Relaxed structures from a DFT study of acetylacetone (enol) adsorbed on hydroxylated monoclinic HfO2(-111), with 2.3 terminal OH and 2.3 bridging OH per nm²

They can include metastable forms and reference structures, such as a clean host or a free molecule. Learned potentials proposed many of the starting structures, and made any amorphous part.

A slab (C5H20Hf36O80), relaxed in r2SCAN+rVV10 with the first 45 atoms held:
141
Lattice="11.8704 0 0 -4.9449 11.0328 0 0 0 32" pbc="T T F"
H 5.751 0.775 5.004
H 0.148 4.439 5
H 6.411 8.122 5.001
O 6.536 0.742 5.556
O 0.933 4.409 5.553
O 7.196 8.091 5.554
H 7.313 2.317 5.789
H 1.708 5.995 5.787
H -3.897 9.674 5.787
O 7.827 3.063 6.194
O 2.221 6.74 6.193
O -3.384 10.418 6.194
O 10.59 0.437 6.717
O 4.985 4.115 6.717
O -0.62 7.793 6.717
O 4.18 0.523 6.891
O -1.425 4.201 6.891
O 4.84 7.878 6.891
O 1.743 1.992 7.309
Hf 9.5 2.307 7.263
O 8.008 5.67 7.308
Hf 3.895 5.984 7.263
O 2.403 9.348 7.307
Hf -1.71 9.662 7.263
Hf 6.26 0.164 7.485
O 8.253 0.694 7.528
Hf 3.756 2.563 7.468
Hf 0.655 3.841 7.484
O 2.648 4.372 7.528
Hf -1.849 6.241 7.467
Hf 6.92 7.519 7.484
O -2.957 8.05 7.527
Hf 4.416 9.918 7.467
Hf 0.508 0.409 7.787
Hf 6.774 4.087 7.787
Hf 1.168 7.764 7.787
O 5.817 2.115 8.188
O 0.213 5.793 8.187
O 6.478 9.47 8.187
O -0.555 2.245 8.378
O 5.71 5.923 8.378
O 0.104 9.6 8.378
O 8.502 3.201 8.729
O 2.897 6.879 8.728
O -2.708 10.556 8.728
O 3.699 2.765 9.432
O -1.905 6.442 9.433
O 4.357 10.116 9.442
O 6.622 0.146 9.795
O 1.007 3.827 9.781
O 7.267 7.517 9.81
O 0.207 0.295 9.94
O 6.468 3.979 9.944
O 0.863 7.652 9.938
Hf 5.503 1.979 10.293
Hf -0.11 5.651 10.293
Hf 6.127 9.345 10.322
Hf -0.269 2.275 10.543
Hf 0.394 9.634 10.538
O 4.226 0.416 10.594
O -1.379 4.09 10.618
Hf 5.99 5.963 10.593
O 4.878 7.765 10.631
O 9.627 1.68 10.669
Hf 8.51 3.488 10.741
O 4.018 5.357 10.681
O -1.591 9.036 10.668
Hf -2.687 10.864 10.734
Hf 2.909 7.166 10.758
Hf 8.382 0.113 11.016
Hf 2.757 3.792 10.976
Hf -2.845 7.463 10.97
O 1.768 1.799 11.341
O 8.044 5.47 11.332
O 2.419 9.141 11.361
O 7.238 1.954 11.508
O 1.628 5.624 11.503
O -3.962 9.313 11.532
O 4.551 3.003 11.84
O -1.058 6.678 11.847
O 5.216 10.356 11.884
O -0.284 2.526 12.573
O 5.992 6.202 12.629
O 0.347 9.892 12.57
O 8.793 3.525 12.904
O 3.195 7.173 12.944
O -2.387 10.899 12.887
O 8.018 0.001 13.094
O 2.414 3.646 13.07
O -3.194 7.316 13.081
Hf 1.47 1.686 13.498
Hf 7.738 5.336 13.462
Hf 2.094 9.026 13.485
O 5.586 1.38 13.739
O -0.008 5.065 13.736
Hf -3.617 9.3 13.676
Hf 7.582 1.923 13.807
Hf 4.489 3.208 13.802
Hf 1.989 5.59 13.789
Hf -1.12 6.876 13.808
O 6.264 8.712 13.766
Hf 5.146 10.575 13.931
O 0.283 0.075 13.962
Hf -1.265 3.469 14.025
O 6.512 3.761 14.045
O 0.883 7.439 14.018
Hf -0.611 10.828 14.041
Hf 4.957 7.191 14.173
O 9.643 1.605 14.426
O 4.056 5.191 14.394
O -1.627 8.923 14.382
O 3.851 9.04 14.467
O 3.254 1.661 14.578
O -2.336 5.322 14.566
O 0.407 2.706 15.097
O 6.816 6.352 15.118
O 1.046 10.051 15.101
H 0.928 3.456 15.489
H 1.57 10.796 15.499
O 7.276 1.321 15.741
O 1.714 4.995 15.731
H 7.577 7.849 15.781
H 6.59 5.782 15.86
O 7.885 8.786 15.854
H 7.054 9.272 16.073
O 5.645 10.267 16.085
H 2.553 4.898 16.19
H 8.069 1.284 16.281
O 4.746 7.42 16.301
H 9.986 1.427 17.108
C 4.926 10.335 17.14
C 4.082 7.953 17.246
H 2.268 6.859 17.291
C 4.184 9.285 17.683
C 9.887 0.629 17.846
C 3.114 7.055 17.958
H 3.587 6.093 18.162
H 10.788 0.673 18.466
H 9.022 0.783 18.49
H 3.597 9.531 18.558
H 2.738 7.487 18.883
